Relaxed point defects in Ba2ScInSe5 (Cmc21)

Each is one defect in a periodic cell, named by the atoms that it adds and removes. Nearby atoms may have rearranged, and its site needn't be the most stable one. Unless it was free, the lattice is the bulk crystal's, which may come from another functional.

In in place of one Se atom (Ba12In7Sc6Se29, charge +1), loosely relaxed in r2SCAN+rVV10:
54
Lattice="-6.2855 -9.3116 0 6.2855 -9.3116 0 0 0 13.2373" pbc="T T T"
Se 0.014 -13.221 0.488
Se -2.112 -3.913 0.452
Se 2.058 -3.892 0.504
Se -2.114 -10.322 1.737
Se 2.155 -10.337 1.676
Se -0.029 -1.013 1.694
Sc -2.109 -13.269 2.197
Sc 2.098 -13.289 2.18
Sc -0.024 -3.984 2.191
Se -4.203 -6.579 2.386
Se -0.043 -6.566 2.411
Se 4.145 -6.549 2.376
In -4.239 -10.284 3.236
In 0.044 -10.295 3.169
In 4.196 -10.305 3.261
Se 0.005 -12.839 4.073
Se -2.136 -3.563 4.1
Se 2.079 -3.528 4.086
Ba -0.083 -16.081 4.782
Ba -2.142 -6.836 4.917
Ba 2.068 -6.795 4.911
Se 0.023 -9.225 5.447
Se -4.302 -9.209 5.546
Se 4.198 -9.226 5.555
Ba -2.101 -11.467 6.476
Ba -0.05 -2.329 6.537
Ba 2.067 -11.552 6.589
Se 1.831 -14.921 7.142
Se -2.142 -14.652 7.07
Se -0.068 -5.477 7.087
Se -1.838 -8.333 8.308
Se 2.219 -8.183 8.276
In 0.74 -16.985 8.57
Sc 2.019 -5.428 8.776
Sc -2.145 -5.468 8.894
Sc -0.312 -14.263 8.961
Se 4.158 -12.197 8.995
Se -4.184 -12.04 9.01
Se -0.069 -11.753 9.054
In -3.837 -9.466 9.536
In 4.434 -7.985 9.66
In 0.186 -8.394 9.866
Se 1.838 -15.171 10.557
Se -2.286 -14.87 10.742
Se -0.043 -5.788 10.69
Ba 2.121 -11.833 11.537
Ba -0.04 -2.517 11.587
Ba -2.069 -11.793 11.765
Se 4.2 -9.297 11.859
Se -4.167 -9.445 12.08
Se 0.05 -9.397 12.168
Ba 0 -16.436 13.172
Ba -2.124 -7.121 13.164
Ba 2.096 -7.097 13.216

In in place of one Se atom (Ba12In7Sc6Se29, charge +3), loosely relaxed in r2SCAN+rVV10:
54
Lattice="-6.2855 -9.3116 0 6.2855 -9.3116 0 0 0 13.2373" pbc="T T T"
Se -2.025 -3.874 0.464
Se 2.046 -3.875 0.461
In 0.014 -13.848 1.134
Se 0.011 -1.009 1.626
Se -2.133 -10.39 1.661
Se 2.147 -10.389 1.663
Se -1.954 -15.608 2.217
Se 1.969 -15.604 2.232
Sc 0.014 -3.99 2.181
Sc -2.573 -13.052 2.427
Sc 2.595 -13.056 2.428
Se -0.001 -6.594 2.388
In 0.005 -10.15 3.144
In -4.249 -10.216 3.205
In 4.265 -10.208 3.202
Se 0.007 -12.799 3.77
Se -1.887 -3.464 4.201
Se 1.91 -3.47 4.206
Ba 0.002 -16.019 4.922
Ba 2.08 -6.79 4.95
Ba -2.071 -6.785 4.957
Se -4.193 -9.139 5.448
Se 0.005 -9.23 5.466
Se 4.206 -9.141 5.451
Ba -2.101 -11.464 6.667
Ba 2.112 -11.465 6.667
Ba 0.009 -2.097 6.749
Se -2.098 -14.694 7.052
Se 2.104 -14.694 7.05
Se 0.004 -5.373 7.065
Se 0.005 -17.584 8.29
Se -2.059 -8.283 8.268
Se 2.062 -8.285 8.272
Sc 0.003 -14.666 8.773
Sc -2.083 -5.37 8.79
Sc 2.086 -5.37 8.79
Se 0.009 -12.073 9.035
Se -4.145 -12.092 9.061
Se 4.168 -12.092 9.06
In -4.151 -8.357 9.764
In 4.16 -8.355 9.76
In 0 -8.383 9.852
Se -2.067 -15.13 10.696
Se 2.068 -15.13 10.699
Se 0 -5.814 10.687
Ba -2.066 -11.921 11.518
Ba 2.082 -11.916 11.517
Ba 0.012 -2.543 11.485
Se -4.078 -9.505 12.016
Se 4.093 -9.504 12.012
Se 0.004 -9.478 12.136
Ba 0.006 -16.805 12.929
Ba -2.085 -7.102 13.137
Ba 2.089 -7.102 13.139

In in place of one Se atom (Ba12In7Sc6Se29, charge -1), relaxed in r2SCAN+rVV10:
54
Lattice="-6.2855 -9.3116 0 6.2855 -9.3116 0 0 0 13.2373" pbc="T T T"
Se 0.007 -13.211 0.442
Se -2.079 -3.886 0.46
Se 2.071 -3.868 0.469
Se -1.997 -10.358 1.631
Se 2.106 -10.338 1.642
Se -0.036 -1.046 1.691
Sc -2.098 -13.262 2.149
Sc 2.095 -13.282 2.145
Sc 0.008 -3.972 2.191
Se -4.178 -6.559 2.385
Se -0.016 -6.561 2.448
Se 4.131 -6.546 2.372
In -4.141 -10.306 3.105
In 0.044 -10.312 3.195
In 4.16 -10.343 3.216
Se 0.014 -12.855 4.068
Se -2.144 -3.592 4.089
Se 2.123 -3.545 4.06
Ba -0.07 -16.075 4.751
Ba -2.141 -6.847 4.98
Ba 2.093 -6.804 4.984
Se -4.284 -9.249 5.402
Se 4.195 -9.265 5.494
Se 0.022 -9.246 5.481
Ba -0.016 -2.363 6.498
Ba 2.085 -11.61 6.593
Ba -2.131 -11.445 6.628
Se -2.086 -14.658 7.102
Se -0.05 -5.487 7.101
Se 1.865 -15.002 7.22
In 0.296 -17.608 7.744
Se 2.221 -8.162 8.345
Se -1.996 -8.314 8.447
Sc 2.076 -5.354 8.829
Sc -2.142 -5.491 8.912
Sc -0.16 -14.503 8.999
Se 4.174 -12.179 8.981
Se -4.23 -12.028 9.023
Se 0.005 -11.948 9.049
In 4.525 -8.02 9.745
In 0.143 -8.308 9.833
In -4.28 -8.622 9.888
Se 2.025 -15.102 10.746
Se -0.025 -5.74 10.728
Se -2.227 -14.851 10.802
Ba 2.14 -11.812 11.534
Ba -0.017 -2.436 11.545
Ba -2.099 -11.715 11.582
Se 4.162 -9.308 11.986
Se 0.048 -9.381 12.118
Se -4.154 -9.416 12.338
Ba -0.012 -16.421 13.18
Ba -2.082 -7.086 13.181
Ba 2.087 -7.083 13.193

In in place of one Se atom (Ba12In7Sc6Se29, charge -3), loosely relaxed in r2SCAN+rVV10:
54
Lattice="-6.2855 -9.3116 0 6.2855 -9.3116 0 0 0 13.2373" pbc="T T T"
Se -0.065 -13.307 0.448
Se -2.109 -3.932 0.445
Se 2.069 -3.907 0.489
Se 1.934 -10.521 1.48
Se -2.141 -10.321 1.637
Se -0.06 -1.051 1.752
Sc -2.118 -13.286 2.156
Sc 2.124 -13.208 2.186
Sc -0.105 -3.885 2.244
Se 4.186 -6.574 2.392
Se -4.183 -6.544 2.356
Se -0.004 -6.519 2.421
In -0.011 -10.318 3.09
In -4.23 -10.318 3.176
In 3.965 -9.813 3.315
Se -0.042 -12.819 4.07
Se 2.114 -3.556 4.092
Se -2.133 -3.441 4.071
Ba 0.058 -15.975 4.843
Ba -2.076 -6.725 4.931
Ba 2.197 -6.879 4.992
Se 0.028 -9.218 5.368
Se -4.171 -9.204 5.452
Se 4.611 -9.089 6.064
Ba -2.049 -11.467 6.565
Ba 2.217 -11.339 6.626
Ba 0.085 -2.369 6.581
Se 2.13 -14.537 7.014
Se -2.122 -14.636 7.068
Se 0.016 -5.503 7.119
In -0.111 -17.326 7.98
Se -2.141 -8.22 8.267
Se 2.027 -8.271 8.42
Sc 0.044 -14.539 8.844
Sc 2.168 -5.512 8.848
Sc -2.22 -5.394 8.85
Se 0.004 -11.907 8.997
Se -4.113 -12.146 9.054
Se 4.229 -12.079 9.084
In -4.386 -9.32 9.334
In -0.116 -8.313 9.808
In 4.307 -8.655 9.865
Se 2.025 -15.055 10.632
Se -2.113 -15.088 10.707
Se -0.035 -5.758 10.73
Ba -2.099 -11.868 11.603
Ba 2.044 -11.866 11.562
Ba -0.022 -2.481 11.637
Se -4.163 -9.399 11.943
Se -0.053 -9.399 12.083
Se 4.072 -9.456 12.307
Ba -0.001 -16.483 13.097
Ba -2.137 -7.109 13.137
Ba 2.05 -7.1 13.182

In in place of one Se atom (Ba12In7Sc6Se29, charge +2, atomic moments summing to 0.6 μB), relaxed in r2SCAN+rVV10:
54
Lattice="-6.2855 -9.3116 0 6.2855 -9.3116 0 0 0 13.2373" pbc="T T T"
Se 0.014 -13.213 0.496
Se -2.114 -3.907 0.456
Se 2.06 -3.906 0.502
Se -2.135 -10.306 1.745
Se 2.144 -10.334 1.672
Se -0.026 -1.008 1.705
Sc -2.108 -13.266 2.205
Sc 2.098 -13.28 2.187
Sc -0.025 -3.983 2.192
Se -4.201 -6.573 2.385
Se -0.042 -6.565 2.408
Se 4.145 -6.542 2.376
In 0.034 -10.279 3.166
In -4.251 -10.278 3.259
In 4.187 -10.292 3.256
Se 0.005 -12.83 4.068
Se -2.139 -3.554 4.095
Se 2.077 -3.529 4.087
Ba -0.077 -16.079 4.766
Ba -2.143 -6.823 4.892
Ba 2.072 -6.797 4.894
Se 0.008 -9.212 5.451
Se -4.302 -9.201 5.582
Se 4.206 -9.217 5.553
Ba -2.098 -11.493 6.433
Ba -0.062 -2.345 6.499
Ba 2.066 -11.521 6.57
Se 1.843 -14.879 7.126
Se -2.109 -14.694 7.091
Se -0.062 -5.496 7.098
Se -1.914 -8.304 8.267
Se 2.195 -8.225 8.271
In 0.811 -16.948 8.553
Sc 2.024 -5.448 8.772
Sc -0.271 -14.207 8.943
Sc -2.143 -5.419 8.89
Se 4.163 -12.163 8.997
Se -4.19 -12.034 8.993
Se -0.094 -11.714 9.052
In -3.767 -9.528 9.591
In 4.39 -8.096 9.681
In 0.135 -8.387 9.859
Se 1.839 -15.155 10.55
Se -2.231 -14.943 10.712
Se -0.033 -5.793 10.679
Ba 2.116 -11.821 11.551
Ba -0.037 -2.561 11.602
Ba -2.066 -11.842 11.792
Se 4.24 -9.326 11.899
Se -4.189 -9.442 12.071
Se 0.021 -9.398 12.153
Ba -0.002 -16.41 13.203
Ba -2.122 -7.107 13.187
Ba 2.092 -7.108 13.232

In in place of one Se atom (Ba12In7Sc6Se29, charge -2, atomic moments summing to 0.6 μB), relaxed in r2SCAN+rVV10:
54
Lattice="-6.2855 -9.3116 0 6.2855 -9.3116 0 0 0 13.2373" pbc="T T T"
Se -0.02 -13.246 0.477
Se -2.106 -3.907 0.46
Se 2.078 -3.9 0.493
Se 2.034 -10.385 1.62
Se -2.105 -10.33 1.66
Se -0.012 -1.017 1.72
Sc -2.109 -13.276 2.177
Sc 2.118 -13.226 2.183
Sc -0.049 -3.929 2.217
Se 4.168 -6.578 2.394
Se -4.172 -6.533 2.364
Se -0.023 -6.53 2.423
In -4.196 -10.292 3.203
In -0.008 -10.284 3.152
In 4.136 -10.071 3.271
Se -0.023 -12.799 4.083
Se -2.111 -3.453 4.077
Se 2.107 -3.542 4.088
Ba 0.032 -15.947 4.812
Ba -2.105 -6.755 4.959
Ba 2.135 -6.816 4.986
Se 0.014 -9.201 5.429
Se -4.246 -9.196 5.489
Se 4.459 -9.131 5.753
Ba -2.081 -11.458 6.586
Ba 0.046 -2.376 6.596
Ba 2.163 -11.383 6.658
Se 2.102 -14.573 7.019
Se -2.135 -14.645 7.067
Se -0.015 -5.494 7.124
In -0.083 -17.397 7.841
Se -2.138 -8.243 8.31
Se 2.048 -8.259 8.41
Sc 0.012 -14.549 8.831
Sc 2.141 -5.501 8.845
Sc -2.237 -5.419 8.859
Se -0.014 -11.938 9.011
Se -4.133 -12.132 9.056
Se 4.216 -12.099 9.065
In -4.399 -9.279 9.41
In 4.348 -8.56 9.84
In -0.085 -8.326 9.819
Se 1.991 -15.079 10.631
Se -2.108 -15.081 10.698
Se -0.04 -5.764 10.724
Ba 2.072 -11.852 11.542
Ba -2.094 -11.86 11.601
Ba -0.027 -2.486 11.608
Se -4.164 -9.416 12.014
Se -0.032 -9.408 12.105
Se 4.099 -9.433 12.265
Ba 0.004 -16.45 13.098
Ba -2.137 -7.1 13.118
Ba 2.059 -7.1 13.177

In in place of one Ba atom (Ba11In7Sc6Se30, charge +1), loosely relaxed in r2SCAN+rVV10:
54
Lattice="-6.2855 -9.3116 0 6.2855 -9.3116 0 0 0 13.2373" pbc="T T T"
Se 0.002 -13.167 0.468
Se -2.083 -3.872 0.58
Se 2.089 -3.869 0.586
Se -2.045 -10.314 1.685
Se 2.054 -10.315 1.685
Se 0.002 -0.625 1.806
Sc -1.998 -13.187 2.228
Sc 2.009 -13.191 2.225
Sc 0.001 -4.112 2.267
Se -4.289 -6.527 2.443
Se 4.279 -6.526 2.442
Se -0.006 -6.632 2.469
In -4.109 -10.433 3.197
In 4.112 -10.435 3.201
In 0.004 -10.331 3.294
In -0.004 -17.114 3.704
Se 0.005 -12.862 4.113
Se -2.084 -3.534 4.152
Se 2.094 -3.533 4.15
Ba -2.168 -6.772 5.002
Ba 2.161 -6.772 5
Se 4.412 -9.05 5.328
Se -4.422 -9.049 5.323
Se -0.001 -9.186 5.527
Ba -2.117 -11.487 6.679
Ba 2.119 -11.485 6.683
Ba 0 -2.198 6.687
Se -2.11 -14.695 7.093
Se 2.105 -14.694 7.094
Se -0.001 -5.409 7.095
Se -0.005 -17.574 8.31
Se -2.118 -8.296 8.31
Se 2.111 -8.299 8.31
Sc -0.004 -14.676 8.711
Sc -2.126 -5.336 8.8
Sc 2.122 -5.337 8.798
Se 0.003 -12.063 9.038
Se -4.203 -12.044 9.071
Se 4.211 -12.044 9.073
In -4.209 -8.321 9.842
In -0.003 -8.316 9.815
In 4.201 -8.323 9.843
Se -2.118 -15.077 10.71
Se 2.111 -15.077 10.709
Se -0.003 -5.785 10.715
Ba -2.103 -11.823 11.543
Ba 2.106 -11.824 11.544
Ba 0.003 -2.53 11.584
Se -4.2 -9.398 12.13
Se -0.003 -9.4 12.101
Se 4.192 -9.398 12.131
Ba -0.004 -16.327 13.025
Ba -2.099 -7.1 13.205
Ba 2.09 -7.096 13.201

In in place of one Sc atom (Ba12In7Sc5Se30, charge -2), relaxed in r2SCAN+rVV10:
54
Lattice="-6.2855 -9.3116 0 6.2855 -9.3116 0 0 0 13.2373" pbc="T T T"
Se 0.003 -13.207 0.447
Se -2.095 -3.893 0.464
Se 2.099 -3.891 0.463
Se 0.004 -1.004 1.638
Se -2.1 -10.324 1.687
Se 2.114 -10.325 1.682
Sc -2.094 -13.29 2.178
Sc 2.101 -13.289 2.181
Sc 0.004 -3.963 2.173
Se -4.23 -6.552 2.428
Se 4.221 -6.553 2.426
Se -0.002 -6.539 2.406
In -4.213 -10.315 3.192
In 0.007 -10.316 3.195
In 4.221 -10.311 3.193
Se -2.085 -3.53 4.045
Se 2.089 -3.533 4.046
Se 0.001 -12.84 4.068
Ba -2.086 -6.815 4.917
Ba 2.086 -6.812 4.916
Ba 0 -16.024 5.127
Se -4.214 -9.229 5.458
Se 0.003 -9.242 5.465
Se 4.223 -9.222 5.458
Ba -2.127 -11.508 6.633
Ba 2.138 -11.493 6.635
Ba 0.003 -2.249 6.64
Se -2.296 -14.68 7.011
Se 2.299 -14.669 7.009
Se 0.005 -5.436 7.012
Se 0.001 -17.862 8.3
Se -2.135 -8.278 8.283
Se 2.133 -8.278 8.284
Sc -2.016 -5.421 8.813
Sc 2.022 -5.422 8.817
In 0.005 -14.481 8.87
Se -4.194 -12.1 9.045
Se 4.204 -12.101 9.047
Se 0.003 -11.506 9.044
In 0 -8.732 9.727
In -4.222 -8.205 9.812
In 4.224 -8.201 9.812
Se 0.002 -5.919 10.663
Se -2.353 -15.094 10.82
Se 2.359 -15.095 10.814
Ba -2.104 -11.824 11.528
Ba 2.112 -11.824 11.529
Ba 0.003 -2.567 11.497
Se -4.207 -9.405 12.061
Se 4.202 -9.406 12.06
Se -0.001 -9.417 12.194
Ba -0.005 -16.399 13.17
Ba -2.08 -7.122 13.203
Ba 2.077 -7.123 13.198

In in place of one Sc atom (Ba12In7Sc5Se30, charge -1, atomic moments summing to 0.6 μB), loosely relaxed in r2SCAN+rVV10:
54
Lattice="-6.2855 -9.3116 0 6.2855 -9.3116 0 0 0 13.2373" pbc="T T T"
Se 0.002 -13.208 0.461
Se -2.094 -3.892 0.465
Se 2.099 -3.89 0.465
Se -2.092 -10.323 1.685
Se 2.105 -10.324 1.685
Se 0.006 -1.017 1.659
Sc -2.092 -13.279 2.186
Sc 2.1 -13.281 2.187
Sc 0.005 -3.968 2.178
Se -4.211 -6.55 2.422
Se -0.002 -6.551 2.4
Se 4.206 -6.548 2.421
In -4.199 -10.312 3.196
In 0.005 -10.311 3.204
In 4.209 -10.311 3.197
Se 0.004 -12.84 4.076
Se -2.086 -3.532 4.06
Se 2.091 -3.533 4.06
Ba -2.092 -6.8 4.918
Ba 2.091 -6.796 4.918
Ba -0.001 -16.06 5.034
Se -4.205 -9.221 5.463
Se 0.004 -9.225 5.473
Se 4.21 -9.22 5.463
Ba -2.122 -11.5 6.613
Ba 2.13 -11.497 6.615
Ba 0.004 -2.23 6.637
Se -2.197 -14.694 7.049
Se 2.198 -14.694 7.05
Se 0.002 -5.429 7.037
Se 0 -17.812 8.285
Se -2.122 -8.286 8.298
Se 2.123 -8.284 8.297
In 0.003 -14.474 8.793
Sc -2.024 -5.398 8.822
Sc 2.027 -5.397 8.823
Se -4.182 -12.097 9.047
Se 4.194 -12.099 9.048
Se 0.003 -11.682 9.044
In 0.001 -8.668 9.745
In -4.227 -8.262 9.817
In 4.228 -8.26 9.819
Se -2.195 -15.082 10.739
Se 2.197 -15.084 10.737
Se 0.001 -5.879 10.663
Ba 0.004 -2.554 11.513
Ba -2.103 -11.827 11.555
Ba 2.11 -11.828 11.555
Se -4.198 -9.403 12.08
Se 4.195 -9.404 12.08
Se -0.001 -9.412 12.166
Ba -0.002 -16.409 13.205
Ba -2.091 -7.099 13.191
Ba 2.088 -7.1 13.189
